Relaxed structures: Cs2PdHgBr6

A uniaxial stress strained Cs2PdHgBr6 along [100]. Positive strain is tensile. Indices refer to the conventional cell of the ordered crystal (I4/mmm). The atoms and the rest of the lattice relaxed, so that the only stress is the imposed one.

Cs2PdHgBr6 (I4/mmm), relaxed in HSE06 (VASP):
{"group": "I4/mmm", "cell": {"a": 8.004, "c": 11.454}, "sites": [["Br", "4e", 0, 0, 0.2147], ["Br", "8h", 0.2167, 0.2167, 0.5], ["Cs", "4d", 0, 0.5, 0.25], ["Hg", "2a", 0, 0, 0], ["Pd", "2b", 0, 0, 0.5]]}

Cs2PdHgBr6 (I4/mmm), relaxed in PBEsol (Quantum ESPRESSO):
{"group": "I4/mmm", "cell": {"a": 7.776, "c": 10.861}, "sites": [["Br", "4e", 0, 0, 0.2309], ["Br", "8h", 0.2235, 0.2235, 0.5], ["Cs", "4d", 0, 0.5, 0.25], ["Hg", "2a", 0, 0, 0], ["Pd", "2b", 0, 0, 0.5]]}

Cs2PdHgBr6 (I4/mmm), -1% uniaxial strain along [100], relaxed in HSE06 (VASP):
{"group": "Immm", "cell": {"a": 7.921, "b": 8.056, "c": 11.447}, "sites": [["Br", "4i", 0, 0, 0.2148], ["Br", "8n", 0.2187, 0.2153, 0.5], ["Cs", "4j", 0, 0.5, 0.2486], ["Hg", "2a", 0, 0, 0], ["Pd", "2c", 0, 0, 0.5]]}

Cs2PdHgBr6 (I4/mmm), -1% uniaxial strain along [100], relaxed in PBEsol (Quantum ESPRESSO):
{"group": "Immm", "cell": {"a": 7.699, "b": 7.824, "c": 10.869}, "sites": [["Br", "4i", 0, 0, 0.2309], ["Br", "8n", 0.2254, 0.2222, 0.5], ["Cs", "4j", 0, 0.5, 0.2501], ["Hg", "2a", 0, 0, 0], ["Pd", "2c", 0, 0, 0.5]]}

Cs2PdHgBr6 (I4/mmm), -1% uniaxial strain along [100], relaxed in r2SCAN (VASP):
{"group": "Immm", "cell": {"a": 7.827, "b": 7.951, "c": 11.149}, "sites": [["Br", "4i", 0, 0, 0.2242], ["Br", "8n", 0.2228, 0.2198, 0.5], ["Cs", "4j", 0, 0.5, 0.2501], ["Hg", "2a", 0, 0, 0], ["Pd", "2c", 0, 0, 0.5]]}

Cs2PdHgBr6 (I4/mmm), -2% uniaxial strain along [100], relaxed in HSE06 (VASP):
{"group": "Immm", "cell": {"a": 7.841, "b": 8.106, "c": 11.458}, "sites": [["Br", "4i", 0, 0, 0.2147], ["Br", "8n", 0.2206, 0.2141, 0.5], ["Cs", "4j", 0, 0.5, 0.2472], ["Hg", "2a", 0, 0, 0], ["Pd", "2c", 0, 0, 0.5]]}

Cs2PdHgBr6 (I4/mmm), -2% uniaxial strain along [100], relaxed in PBEsol (Quantum ESPRESSO):
{"group": "Immm", "cell": {"a": 7.622, "b": 7.875, "c": 10.876}, "sites": [["Br", "4i", 0, 0, 0.2309], ["Br", "8n", 0.2274, 0.221, 0.5], ["Cs", "4j", 0, 0.5, 0.2503], ["Hg", "2a", 0, 0, 0], ["Pd", "2c", 0, 0, 0.5]]}

Cs2PdHgBr6 (I4/mmm), -2% uniaxial strain along [100], relaxed in r2SCAN (VASP):
{"group": "Immm", "cell": {"a": 7.748, "b": 7.998, "c": 11.159}, "sites": [["Br", "4i", 0, 0, 0.2242], ["Br", "8n", 0.2247, 0.2186, 0.5], ["Cs", "4j", 0, 0.5, 0.2503], ["Hg", "2a", 0, 0, 0], ["Pd", "2c", 0, 0, 0.5]]}

Cs2PdHgBr6 (I4/mmm), -3% uniaxial strain along [100], relaxed in HSE06 (VASP):
{"group": "Immm", "cell": {"a": 7.761, "b": 8.156, "c": 11.469}, "sites": [["Br", "4i", 0, 0, 0.2147], ["Br", "8n", 0.2226, 0.2129, 0.5], ["Cs", "4j", 0, 0.5, 0.246], ["Hg", "2a", 0, 0, 0], ["Pd", "2c", 0, 0, 0.5]]}

Cs2PdHgBr6 (I4/mmm), -3% uniaxial strain along [100], relaxed in PBEsol (Quantum ESPRESSO):
{"group": "Immm", "cell": {"a": 7.544, "b": 7.927, "c": 10.884}, "sites": [["Br", "4i", 0, 0, 0.2309], ["Br", "8n", 0.2293, 0.2196, 0.5], ["Cs", "4j", 0, 0.5, 0.2505], ["Hg", "2a", 0, 0, 0], ["Pd", "2c", 0, 0, 0.5]]}

Cs2PdHgBr6 (I4/mmm), -3% uniaxial strain along [100], relaxed in r2SCAN (VASP):
{"group": "Immm", "cell": {"a": 7.669, "b": 8.047, "c": 11.17}, "sites": [["Br", "4i", 0, 0, 0.2241], ["Br", "8n", 0.2267, 0.2174, 0.5], ["Cs", "4j", 0, 0.5, 0.2504], ["Hg", "2a", 0, 0, 0], ["Pd", "2c", 0, 0, 0.5]]}

Cs2PdHgBr6 (I4/mmm), -3% uniaxial strain along [100], other dimensions held, relaxed in HSE06 (VASP):
{"group": "Immm", "cell": {"a": 7.761, "b": 8.001, "c": 11.429}, "sites": [["Br", "4i", 0, 0, 0.2159], ["Br", "8n", 0.2224, 0.2164, 0.5], ["Cs", "4j", 0, 0.5, 0.2485], ["Hg", "2a", 0, 0, 0], ["Pd", "2c", 0, 0, 0.5]]}

Cs2PdHgBr6 (I4/mmm), -3% uniaxial strain along [100], other dimensions held, relaxed in PBEsol (Quantum ESPRESSO):
{"group": "Immm", "cell": {"a": 7.544, "b": 7.777, "c": 10.86}, "sites": [["Br", "4i", 0, 0, 0.2324], ["Br", "8n", 0.2293, 0.2233, 0.5], ["Cs", "4j", 0, 0.5, 0.2507], ["Hg", "2a", 0, 0, 0], ["Pd", "2c", 0, 0, 0.5]]}

Cs2PdHgBr6 (I4/mmm), -3% uniaxial strain along [100], other dimensions held, relaxed in r2SCAN (VASP):
{"group": "Immm", "cell": {"a": 7.669, "b": 7.906, "c": 11.141}, "sites": [["Br", "4i", 0, 0, 0.2255], ["Br", "8n", 0.2266, 0.2207, 0.5], ["Cs", "4j", 0, 0.5, 0.2505], ["Hg", "2a", 0, 0, 0], ["Pd", "2c", 0, 0, 0.5]]}
